Relaxed point defects in PZn2N3 (Cmc21)

Each is one defect in a periodic cell, named by the atoms that it adds and removes. Nearby atoms may have rearranged, and its site needn't be the most stable one. Unless it was free, the lattice is the bulk crystal's, which may come from another functional.

Zn in place of one N atom (N47P16Zn33, charge +2, atomic moments summing to 0.7 μB), loosely relaxed in r2SCAN:
96
Lattice="9.3288 -5.4476 0 -9.3288 -5.4476 0 0 -5.4476 -9.8628" pbc="T T T"
Zn -3.12 -14.514 -9.86
Zn -3.097 -9.065 -9.856
Zn 1.549 -6.358 -9.853
Zn -1.531 -6.343 -9.853
Zn -1.539 -11.777 -9.845
Zn 3.136 -9.057 -9.841
N -0.062 -14.251 -8.213
N -4.611 -11.625 -8.204
N 4.656 -11.54 -8.199
N 0.001 -8.835 -8.212
Zn -6.347 -9.051 -8.116
N 1.247 -11.887 -7.882
N -3.237 -9.273 -7.855
N 6.009 -9.258 -7.862
N 1.344 -6.561 -7.856
N -1.342 -6.538 -7.853
N -1.383 -11.976 -7.846
N 3.318 -9.245 -7.84
Zn -3.102 -12.81 -7.354
P -0.042 -12.744 -7.434
P -4.499 -10.148 -7.419
Zn -1.466 -10.054 -7.364
Zn 7.717 -10.07 -7.368
Zn 1.514 -9.958 -7.364
P 4.669 -10.017 -7.437
Zn -3.13 -7.324 -7.386
P -0.014 -7.345 -7.441
Zn 3.134 -7.313 -7.351
Zn 3.02 -12.312 -7.283
Zn 1.074 -4.736 -7.271
N 0.008 -12.987 -5.74
N -4.611 -10.296 -5.73
N 4.668 -10.263 -5.73
N 0.008 -7.552 -5.739
N -1.327 -9.849 -5.379
N 1.366 -9.844 -5.36
N -6.003 -7.118 -5.379
N -3.309 -7.122 -5.399
N 3.332 -7.123 -5.358
N 6.029 -7.143 -5.369
N -1.333 -4.401 -5.391
N 1.347 -4.399 -5.369
P 0.01 -9.061 -4.968
P 4.693 -6.361 -4.957
P -4.639 -6.334 -4.975
P -0.006 -3.598 -4.961
Zn -1.536 -11.775 -4.896
Zn 1.52 -11.786 -4.886
Zn -6.184 -9.067 -4.939
Zn 3.136 -9.056 -4.881
Zn 6.22 -9.068 -4.908
Zn -3.094 -9.048 -4.903
Zn -1.529 -6.34 -4.911
Zn 1.543 -6.348 -4.898
N 0.007 -8.833 -3.268
N -4.653 -6.118 -3.282
N 4.694 -6.116 -3.262
N 0.001 -3.385 -3.273
N -3.305 -9.262 -2.923
N -7.972 -6.558 -2.91
N -1.34 -6.54 -2.927
N 1.34 -6.523 -2.915
N 7.993 -6.536 -2.912
N -3.296 -3.818 -2.925
N 3.333 -3.82 -2.946
N 3.332 -9.26 -2.834
Zn 1.469 -10.083 -2.509
Zn -3.104 -7.338 -2.456
P 0 -7.318 -2.51
Zn 3.141 -7.224 -2.533
P -4.614 -4.624 -2.522
Zn -1.515 -4.611 -2.451
Zn 1.549 -4.581 -2.453
P 4.679 -4.59 -2.517
P 0.001 -1.879 -2.502
Zn -1.541 -10.053 -2.448
Zn -6.191 -7.343 -2.445
Zn 6.225 -7.33 -2.434
N 0.007 -7.548 -0.809
N -4.614 -4.845 -0.806
N 4.666 -4.823 -0.811
N 0.003 -2.098 -0.803
Zn 3.095 -9.036 -0.643
N -1.341 -9.857 -0.458
N -5.996 -7.123 -0.452
N -3.296 -7.141 -0.473
N 3.307 -7.098 -0.459
N -1.329 -4.405 -0.463
N 1.363 -4.382 -0.463
N 1.333 -9.864 -0.441
N 6.006 -7.129 -0.438
P -0.019 -9.05 -0.054
P -4.635 -6.372 -0.055
P 4.671 -6.33 -0.051
P 0.011 -3.616 -0.06
Zn 1.515 -6.313 -0.008

Zn in place of one N atom (N47P16Zn33, charge -2, atomic moments summing to 0.6 μB), loosely relaxed in r2SCAN:
96
Lattice="9.3288 -5.4476 0 -9.3288 -5.4476 0 0 -5.4476 -9.8628" pbc="T T T"
Zn 3.117 -9.047 -9.862
Zn -3.02 -14.52 -9.823
Zn 3.019 -14.518 -9.822
Zn -1.473 -11.806 -9.784
Zn 1.472 -11.806 -9.783
Zn -7.796 -11.698 -9.846
Zn 7.795 -11.697 -9.845
N -4.633 -11.551 -8.202
N 4.631 -11.551 -8.202
N -0.002 -8.851 -8.223
Zn -0.001 -14.535 -8.08
N -3.329 -9.232 -7.868
N 3.329 -9.229 -7.867
N -1.393 -6.657 -7.88
N 1.39 -6.657 -7.88
N -1.361 -11.81 -7.76
N 1.361 -11.807 -7.76
N -5.997 -9.274 -7.84
N 5.996 -9.275 -7.841
P -4.646 -10.036 -7.452
P 4.644 -10.036 -7.452
P -0.002 -7.345 -7.482
Zn -3.038 -12.792 -7.376
Zn 3.036 -12.79 -7.377
Zn -1.548 -9.93 -7.376
Zn 1.548 -9.927 -7.375
Zn -3.192 -7.318 -7.401
Zn 3.189 -7.317 -7.4
P 0.001 -12.621 -7.299
Zn -7.688 -10.219 -7.214
Zn 7.687 -10.218 -7.215
N 0 -7.509 -5.769
N -4.652 -10.241 -5.739
N 4.653 -10.241 -5.739
N 0 -12.852 -5.548
N -1.355 -9.785 -5.377
N 1.355 -9.785 -5.376
N -6.001 -7.094 -5.376
N -3.322 -7.075 -5.406
N 3.321 -7.074 -5.406
N 6 -7.095 -5.375
N -1.367 -4.35 -5.23
N 1.366 -4.35 -5.231
P 0 -9.006 -4.998
P -4.665 -6.303 -4.976
P 4.666 -6.303 -4.976
Zn -1.558 -11.735 -4.899
Zn 1.557 -11.735 -4.899
Zn -6.192 -9.009 -4.875
Zn -3.147 -9.008 -4.94
Zn 3.147 -9.007 -4.94
Zn 6.191 -9.009 -4.875
Zn -1.53 -6.313 -4.94
Zn 1.528 -6.313 -4.94
P 0 -3.547 -4.912
N -0.001 -8.771 -3.337
N -4.657 -6.081 -3.272
N 4.654 -6.081 -3.272
N -0.001 -3.36 -3.2
N -3.361 -9.214 -2.964
N 3.359 -9.213 -2.964
N -1.36 -6.5 -2.98
N 1.359 -6.501 -2.981
N -7.977 -6.535 -2.917
N 7.976 -6.535 -2.917
N -3.314 -3.78 -2.886
N 3.312 -3.779 -2.886
Zn -1.566 -10.025 -2.631
Zn 1.565 -10.025 -2.631
P -0.001 -7.262 -2.584
P -4.657 -4.567 -2.505
Zn -1.529 -4.578 -2.464
Zn 1.528 -4.578 -2.464
P 4.655 -4.567 -2.505
P -0.001 -1.847 -2.488
Zn -6.205 -7.289 -2.425
Zn -3.105 -7.304 -2.428
Zn 3.103 -7.304 -2.428
Zn 6.203 -7.29 -2.424
N 0.001 -7.503 -0.946
N -4.664 -4.812 -0.808
N 4.664 -4.812 -0.808
N 0 -2.084 -0.793
N -1.378 -9.869 -0.731
N 1.378 -9.868 -0.73
N -1.343 -4.401 -0.464
N 1.343 -4.401 -0.464
N -5.991 -7.105 -0.441
N -3.288 -7.111 -0.439
N 3.287 -7.111 -0.44
N 5.991 -7.105 -0.44
P 0 -9.09 -0.269
P 0 -3.61 -0.06
P -4.64 -6.328 -0.045
P 4.641 -6.328 -0.045
Zn -3.117 -3.6 0.001

Zn in place of one P atom (N48P15Zn33, charge -3), loosely relaxed in r2SCAN:
96
Lattice="9.3288 -5.4476 0 -9.3288 -5.4476 0 0 -5.4476 -9.8628" pbc="T T T"
Zn -3.136 -14.491 -9.833
Zn 3.136 -14.49 -9.832
Zn -7.758 -11.777 -9.85
Zn -1.474 -11.815 -9.836
Zn 1.476 -11.815 -9.836
Zn 7.76 -11.778 -9.85
Zn -3.128 -9.075 -9.846
Zn 3.129 -9.074 -9.845
N -4.659 -11.533 -8.211
N 4.659 -11.533 -8.211
N 0 -8.818 -8.209
N -0.001 -14.281 -7.911
N -1.33 -11.961 -7.809
N 1.33 -11.962 -7.809
N -3.297 -9.253 -7.843
N 3.297 -9.253 -7.843
N -5.976 -9.218 -7.814
N 5.976 -9.218 -7.815
N -1.35 -6.531 -7.837
N 1.351 -6.532 -7.837
P -0.001 -12.793 -7.358
Zn -3.103 -12.74 -7.382
Zn 3.104 -12.74 -7.381
Zn -7.807 -9.994 -7.438
P -4.651 -10.022 -7.439
Zn -1.513 -10.038 -7.378
Zn 1.512 -10.039 -7.378
P 4.651 -10.022 -7.439
Zn 7.806 -9.994 -7.436
Zn -3.136 -7.303 -7.41
P 0 -7.305 -7.448
Zn 3.136 -7.303 -7.41
N 0.001 -7.524 -5.752
N -4.654 -10.254 -5.736
N 4.656 -10.254 -5.736
N 0.001 -12.912 -5.626
N -1.341 -9.806 -5.384
N 1.342 -9.807 -5.384
N -6.016 -7.092 -5.378
N -3.335 -7.099 -5.418
N 3.336 -7.099 -5.418
N 6.017 -7.093 -5.378
N -1.346 -4.352 -5.374
N 1.347 -4.352 -5.374
P 0.001 -9.016 -4.953
P -4.667 -6.317 -4.979
Zn -1.541 -6.294 -4.983
Zn 1.543 -6.294 -4.983
P 4.669 -6.317 -4.978
P 0.001 -3.577 -4.955
Zn -1.533 -11.739 -4.889
Zn 1.534 -11.74 -4.889
Zn -6.213 -9.033 -4.918
Zn -3.122 -9.028 -4.921
Zn 3.123 -9.028 -4.921
Zn 6.214 -9.033 -4.918
N 0 -8.772 -3.284
N -4.651 -6.094 -3.281
N 4.65 -6.094 -3.281
N 0 -3.382 -3.244
N -3.359 -9.23 -2.96
N 3.359 -9.23 -2.96
N -1.365 -6.484 -3.035
N 1.365 -6.484 -3.034
N -7.984 -6.535 -2.924
N 7.984 -6.535 -2.924
N -3.301 -3.788 -2.928
N 3.302 -3.787 -2.928
P 0 -7.212 -2.527
P -4.646 -4.575 -2.523
P 4.645 -4.575 -2.523
P 0 -1.859 -2.503
Zn -1.539 -10.012 -2.396
Zn 1.54 -10.013 -2.394
Zn -6.209 -7.295 -2.435
Zn -3.076 -7.32 -2.434
Zn 3.076 -7.319 -2.434
Zn 6.209 -7.296 -2.435
Zn -1.534 -4.595 -2.443
Zn 1.535 -4.595 -2.443
N 0.001 -7.272 -0.932
N -4.603 -4.834 -0.837
N 4.605 -4.833 -0.836
N 0.001 -2.096 -0.807
N -1.606 -9.974 -0.504
N 1.605 -9.973 -0.501
N -5.95 -7.165 -0.452
N 5.951 -7.166 -0.451
N -3.284 -7.103 -0.441
N 3.285 -7.102 -0.442
N -1.348 -4.38 -0.444
N 1.349 -4.38 -0.444
P -4.637 -6.333 -0.065
P 4.638 -6.333 -0.064
P 0.001 -3.599 -0.057
Zn -0.001 -9.053 -0.032

Zn in place of one P atom (N48P15Zn33, charge -2, atomic moments summing to 0.8 μB), relaxed in r2SCAN:
96
Lattice="9.3288 -5.4476 0 -9.3288 -5.4476 0 0 -5.4476 -9.8628" pbc="T T T"
Zn -3.103 -14.49 -9.835
Zn 3.104 -14.488 -9.835
Zn -1.486 -11.789 -9.83
Zn 1.488 -11.788 -9.829
Zn -3.136 -9.074 -9.847
Zn 3.136 -9.074 -9.847
Zn -1.564 -6.364 -9.846
Zn 1.564 -6.364 -9.846
N -4.66 -11.541 -8.211
N 4.66 -11.54 -8.21
N -0.001 -8.821 -8.205
N 0.001 -14.283 -7.918
N -1.332 -11.967 -7.81
N 1.333 -11.967 -7.81
N -3.307 -9.254 -7.848
N 3.308 -9.254 -7.848
N -5.993 -9.234 -7.834
N 5.994 -9.234 -7.835
N -1.35 -6.53 -7.84
N 1.35 -6.53 -7.841
P 0 -12.787 -7.353
Zn -3.106 -12.75 -7.378
Zn 3.106 -12.749 -7.378
Zn -7.811 -10.007 -7.399
P -4.659 -10.027 -7.444
Zn -1.521 -10.039 -7.376
Zn 1.522 -10.039 -7.376
P 4.659 -10.027 -7.444
Zn 7.812 -10.007 -7.399
Zn -3.135 -7.308 -7.403
P 0 -7.307 -7.447
Zn 3.135 -7.308 -7.403
N 0.001 -7.524 -5.752
N -4.659 -10.251 -5.739
N 4.661 -10.251 -5.739
N 0.001 -12.914 -5.628
N -1.343 -9.807 -5.383
N 1.344 -9.808 -5.382
N -6.014 -7.095 -5.38
N -3.332 -7.1 -5.412
N 3.334 -7.1 -5.413
N 6.015 -7.095 -5.38
N -1.347 -4.352 -5.363
N 1.348 -4.352 -5.363
P 0.001 -9.018 -4.961
P -4.667 -6.316 -4.981
Zn -1.542 -6.296 -4.978
Zn 1.543 -6.297 -4.978
P 4.669 -6.316 -4.981
Zn -1.536 -11.743 -4.894
Zn 1.537 -11.743 -4.893
Zn -6.208 -9.033 -4.911
Zn -3.125 -9.029 -4.922
Zn 3.126 -9.028 -4.921
Zn 6.21 -9.033 -4.911
P 0.001 -3.575 -4.949
N 0 -8.768 -3.283
N -4.66 -6.091 -3.28
N 4.659 -6.091 -3.28
N 0 -3.38 -3.241
N -1.364 -6.479 -3.028
N 1.365 -6.48 -3.028
N -3.336 -9.23 -2.946
N 3.336 -9.23 -2.945
N -7.984 -6.534 -2.922
N 7.984 -6.534 -2.923
N -3.316 -3.788 -2.92
N 3.316 -3.788 -2.92
P 0 -7.204 -2.53
P -4.661 -4.575 -2.521
P 4.661 -4.575 -2.52
P -0.001 -1.859 -2.504
Zn -1.522 -10.011 -2.445
Zn 1.521 -10.011 -2.445
Zn -6.207 -7.298 -2.442
Zn -3.085 -7.303 -2.448
Zn 3.085 -7.303 -2.448
Zn 6.207 -7.298 -2.442
Zn -1.539 -4.588 -2.445
Zn 1.539 -4.588 -2.445
N 0.002 -7.264 -0.924
N -4.648 -4.825 -0.822
N 4.65 -4.824 -0.823
N 0 -2.095 -0.804
N -1.532 -9.998 -0.533
N 1.534 -9.998 -0.532
N -5.963 -7.157 -0.453
N 5.963 -7.158 -0.452
N -3.287 -7.101 -0.452
N 3.289 -7.1 -0.451
N -1.351 -4.374 -0.447
N 1.352 -4.373 -0.447
P -4.643 -6.335 -0.058
P 4.645 -6.335 -0.058
P 0.001 -3.6 -0.052
Zn -0.001 -8.977 -0.004

P in place of one Zn atom (N48P17Zn31, charge +3), loosely relaxed in r2SCAN:
96
Lattice="9.3288 -5.4476 0 -9.3288 -5.4476 0 0 -5.4476 -9.8628" pbc="T T T"
P 0.099 -14.416 -9.858
P -4.704 -11.804 -9.845
Zn 1.492 -11.757 -9.834
Zn -1.535 -11.748 -9.819
P -6.149 -9.082 -9.792
Zn 3.138 -9.085 -9.832
Zn -3.017 -9.023 -9.823
Zn 1.549 -6.391 -9.85
Zn -1.487 -6.332 -9.827
N 0.049 -14.258 -8.186
N -4.671 -11.578 -8.175
N 4.646 -11.597 -8.203
N 0.012 -8.826 -8.195
N -5.987 -9.258 -8.126
N 1.362 -11.966 -7.856
N -3.302 -9.253 -7.861
N 6.029 -9.284 -7.92
N 1.339 -6.509 -7.873
N -1.335 -11.977 -7.842
N 3.333 -9.265 -7.848
N -1.35 -6.531 -7.841
P -4.607 -10.071 -7.476
P 4.678 -10.046 -7.458
Zn -3.093 -12.809 -7.361
P 0.016 -12.738 -7.417
Zn 1.541 -10.028 -7.367
Zn 7.794 -10.049 -7.362
P -0.002 -7.311 -7.436
Zn 3.09 -7.342 -7.365
Zn 3.11 -12.708 -7.33
Zn -7.843 -10.061 -7.34
Zn -1.51 -10.04 -7.342
Zn -3.097 -7.327 -7.32
N -4.72 -10.234 -5.801
N 0.012 -12.965 -5.728
N 4.693 -10.259 -5.75
N 0.012 -7.528 -5.735
N -1.36 -9.816 -5.355
N 1.335 -9.842 -5.379
N -6.007 -7.11 -5.376
N 3.293 -7.105 -5.394
N 5.997 -7.097 -5.39
N -1.34 -4.37 -5.376
N 1.361 -4.366 -5.391
N -3.315 -7.118 -5.337
Zn 3.122 -9.05 -4.985
P 0.001 -9.042 -4.972
P -4.658 -6.318 -4.969
P 4.638 -6.329 -5.007
P 0.008 -3.584 -4.971
Zn -1.54 -11.762 -4.906
Zn 1.536 -11.765 -4.886
Zn -6.207 -9.031 -4.875
Zn -3.129 -9.045 -4.85
Zn 6.211 -9.039 -4.894
Zn -1.525 -6.314 -4.905
Zn 1.525 -6.308 -4.902
N 0.019 -8.814 -3.254
N 4.647 -6.112 -3.29
N 0.015 -3.366 -3.27
N -4.698 -6.072 -3.247
N 3.286 -9.211 -2.975
N -7.975 -6.503 -2.875
N -1.345 -6.526 -2.905
N 1.35 -6.5 -2.898
N 7.989 -6.527 -2.912
N -3.337 -3.805 -2.856
N 3.324 -3.804 -2.901
N -3.322 -9.276 -2.82
P -4.721 -4.534 -2.563
Zn -1.505 -10.042 -2.458
Zn 1.54 -10.022 -2.526
Zn -3.137 -7.296 -2.465
P 0.005 -7.295 -2.512
Zn 3.105 -7.301 -2.54
Zn 6.214 -7.296 -2.473
Zn -1.521 -4.589 -2.456
P 4.641 -4.625 -2.492
P 0.004 -1.859 -2.503
Zn -6.2 -7.322 -2.444
Zn 1.532 -4.563 -2.447
N 0.04 -7.514 -0.793
N 4.543 -4.971 -0.799
N 0.025 -2.094 -0.796
N -4.91 -4.677 -0.687
N -1.132 -9.869 -0.467
N 6.058 -7.134 -0.458
N -3.335 -7.016 -0.47
N -1.317 -4.394 -0.463
N 1.657 -9.648 -0.371
N 3.362 -7.469 -0.376
N -6.011 -7.138 -0.439
N 1.365 -4.401 -0.447
Zn -3.037 -9.038 -0.027
P 4.716 -6.427 -0.003
P 0.023 -3.61 -0.033

P in place of one Zn atom (N48P17Zn31, charge +2, atomic moments summing to 0.7 μB), loosely relaxed in r2SCAN:
96
Lattice="9.3288 -5.4476 0 -9.3288 -5.4476 0 0 -5.4476 -9.8628" pbc="T T T"
Zn -7.741 -11.807 -9.854
P 4.674 -11.84 -9.858
Zn 6.26 -9.137 -9.855
P 0.024 -14.404 -9.841
Zn -1.558 -11.755 -9.828
Zn 1.46 -11.718 -9.809
Zn 3.144 -9.051 -9.841
Zn -1.525 -6.362 -9.84
P 3.06 -14.416 -9.728
N -0.01 -14.234 -8.166
N 4.641 -11.578 -8.19
N -4.674 -11.547 -8.24
N 0.011 -8.817 -8.194
N -6.056 -9.197 -8.031
N 3.327 -9.251 -7.853
N 6.021 -9.283 -7.874
N -3.335 -9.235 -7.882
N 1.342 -6.499 -7.874
N -1.358 -11.948 -7.83
N 1.33 -11.943 -7.83
N -1.348 -6.527 -7.85
P -4.641 -10.055 -7.501
Zn -3.119 -12.787 -7.391
P -0.016 -12.715 -7.4
Zn 7.786 -10.051 -7.352
Zn -1.535 -10.013 -7.359
P 4.665 -10.038 -7.442
Zn -3.11 -7.319 -7.36
P 0.002 -7.304 -7.44
Zn 3.112 -7.321 -7.385
Zn 3.086 -12.681 -7.31
Zn -7.866 -10.044 -7.335
Zn 1.54 -10.005 -7.35
N -4.735 -10.243 -5.814
N 0.002 -12.956 -5.711
N 4.673 -10.267 -5.746
N 0.017 -7.522 -5.734
N -1.347 -9.812 -5.365
N 1.354 -9.827 -5.359
N -6.009 -7.113 -5.367
N -3.309 -7.125 -5.386
N 3.296 -7.123 -5.397
N 5.998 -7.081 -5.412
N -1.333 -4.374 -5.376
N 1.355 -4.369 -5.379
P 0.01 -9.037 -4.965
P -4.647 -6.332 -4.979
P 4.636 -6.331 -5.015
P 0.005 -3.582 -4.964
Zn -1.55 -11.752 -4.897
Zn 1.538 -11.755 -4.876
Zn 3.144 -9.059 -4.901
Zn -6.206 -9.038 -4.889
Zn -3.134 -9.05 -4.888
Zn 6.211 -9.028 -4.934
Zn -1.534 -6.317 -4.908
Zn 1.533 -6.315 -4.894
N -4.637 -6.117 -3.289
N 4.638 -6.123 -3.293
N 0.026 -3.359 -3.265
N 0.027 -8.819 -3.242
N -3.284 -3.799 -2.956
N -3.318 -9.298 -2.876
N 3.366 -9.268 -2.886
N -7.974 -6.493 -2.868
N -1.336 -6.527 -2.914
N 1.365 -6.519 -2.885
N 7.985 -6.527 -2.903
N 3.326 -3.81 -2.913
Zn -1.506 -10.04 -2.454
Zn 1.584 -10.016 -2.467
Zn -6.182 -7.317 -2.47
Zn -3.107 -7.342 -2.451
P 0.007 -7.298 -2.5
Zn 3.124 -7.342 -2.493
Zn 6.204 -7.321 -2.476
P -4.601 -4.613 -2.531
Zn -1.515 -4.583 -2.457
P 4.647 -4.628 -2.511
P 0.006 -1.852 -2.496
Zn 1.541 -4.572 -2.444
N -4.46 -4.919 -0.87
N -0.001 -7.5 -0.782
N 4.576 -4.932 -0.804
N 0.022 -2.079 -0.789
N -1.184 -9.881 -0.455
N 5.99 -7.159 -0.458
N -5.981 -7.118 -0.481
N -1.311 -4.39 -0.458
N -3.283 -7.214 -0.431
N 1.37 -4.374 -0.449
N 1.553 -9.614 -0.326
N 3.251 -7.309 -0.316
P -4.613 -6.383 -0.075
Zn -3.082 -3.638 -0.01
P 0.021 -3.599 -0.035
